Relaxed structures from a DFT study of perovskite SrTiO3 with 3 Ba for Sr in 4 formula units; lowest arrangement found, (001) film clamped to the lattice of SrMoO3

They can include metastable forms, forms that only their symmetry keeps from distorting, and reference structures, such as a clean host or a free molecule. Many lattices were held, and may come from another functional. Learned potentials proposed many of the starting structures, and made any amorphous part.

A crystal, started in the perovskite structure (Ba3SrTi4O12), loosely relaxed in PBEsol while clamped as a (001) film:
{"group": "C2", "cell": {"a": 7.902, "b": 7.902, "c": 7.923, "beta": 90.03}, "sites": [["Ba", "2a", 0, 0.0038, 0], ["Ba", "2a", 0, 0.5038, 0], ["Ba", "2b", 0, 0.5035, 0.5], ["O", "4c", 0.0028, 0.7497, 0.7465], ["O", "4c", 0.0028, 0.2462, 0.7463], ["O", "4c", 0.246, 0.9962, 0.2538], ["O", "4c", 0.2487, 0.2471, 0.4984], ["O", "4c", 0.2499, 0.4962, 0.2536], ["O", "4c", 0.2499, 0.7488, 0.0027], ["Sr", "2b", 0, 0.0079, 0.5], ["Ti", "4c", 0.2452, 0.7588, 0.7419], ["Ti", "4c", 0.2458, 0.2586, 0.7534]]}

A crystal, started in the perovskite structure (Ba3SrTi4O12), relaxed in PBEsol while clamped as a (001) film:
{"group": "Pm", "cell": {"a": 5.588, "b": 5.588, "c": 7.969, "beta": 90.17}, "sites": [["Ba", "1a", 0.0012, 0, 0.5], ["Ba", "1b", 0.5008, 0.5, 0.5001], ["Ba", "1b", 0.5008, 0.5, 0.0006], ["O", "1a", 0.4892, 0, 0.0089], ["O", "1a", 0.4934, 0, 0.5111], ["O", "1b", 0.9927, 0.5, 0.0089], ["O", "1b", 0.9933, 0.5, 0.5111], ["O", "2c", 0.238, 0.2492, 0.7612], ["O", "2c", 0.2385, 0.25, 0.2535], ["O", "2c", 0.7413, 0.2474, 0.2539], ["O", "2c", 0.7425, 0.2465, 0.761], ["Sr", "1a", 0.0066, 0, 0.9968], ["Ti", "1a", 0.5093, 0, 0.242], ["Ti", "1a", 0.51, 0, 0.747], ["Ti", "1b", 0.0085, 0.5, 0.2418], ["Ti", "1b", 0.009, 0.5, 0.7469]]}

A crystal, started in the perovskite structure (Ba3SrTi4O12), relaxed in r2SCAN+rVV10 while clamped as a (001) film:
{"group": "Pm", "cell": {"a": 5.602, "b": 5.602, "c": 8.002, "beta": 90.18}, "sites": [["Ba", "1a", 0.0009, 0, 0.5002], ["Ba", "1b", 0.5004, 0.5, 0.0006], ["Ba", "1b", 0.5005, 0.5, 0.5002], ["O", "1a", 0.49, 0, 0.0094], ["O", "1a", 0.4938, 0, 0.512], ["O", "1b", 0.993, 0.5, 0.0094], ["O", "1b", 0.9938, 0.5, 0.512], ["O", "2c", 0.2378, 0.2495, 0.7614], ["O", "2c", 0.2384, 0.2502, 0.253], ["O", "2c", 0.7415, 0.2468, 0.2533], ["O", "2c", 0.7426, 0.2459, 0.7612], ["Sr", "1a", 0.0053, 0, 0.9973], ["Ti", "1a", 0.5093, 0, 0.2411], ["Ti", "1a", 0.5102, 0, 0.7467], ["Ti", "1b", 0.0086, 0.5, 0.2409], ["Ti", "1b", 0.0092, 0.5, 0.7466]]}

A crystal, started in the perovskite structure (Ba3SrTi4O12), relaxed in LDA while clamped as a (001) film:
{"group": "Pm", "cell": {"a": 5.542, "b": 5.542, "c": 7.861, "beta": 90.07}, "sites": [["Ba", "1a", 0.0002, 0, 0.5013], ["Ba", "1b", 0.4999, 0.5, 0.5014], ["Ba", "1b", 0.4999, 0.5, 0.0017], ["O", "1a", 0.49, 0, 0.0069], ["O", "1a", 0.4938, 0, 0.5082], ["O", "1b", 0.9933, 0.5, 0.0068], ["O", "1b", 0.9937, 0.5, 0.5083], ["O", "2c", 0.2396, 0.2487, 0.7601], ["O", "2c", 0.2401, 0.2492, 0.2524], ["O", "2c", 0.7433, 0.2476, 0.2526], ["O", "2c", 0.7441, 0.2469, 0.76], ["Sr", "1a", 0.0047, 0, 0.9993], ["Ti", "1a", 0.5066, 0, 0.2452], ["Ti", "1a", 0.507, 0, 0.7499], ["Ti", "1b", 0.0059, 0.5, 0.245], ["Ti", "1b", 0.0063, 0.5, 0.7498]]}
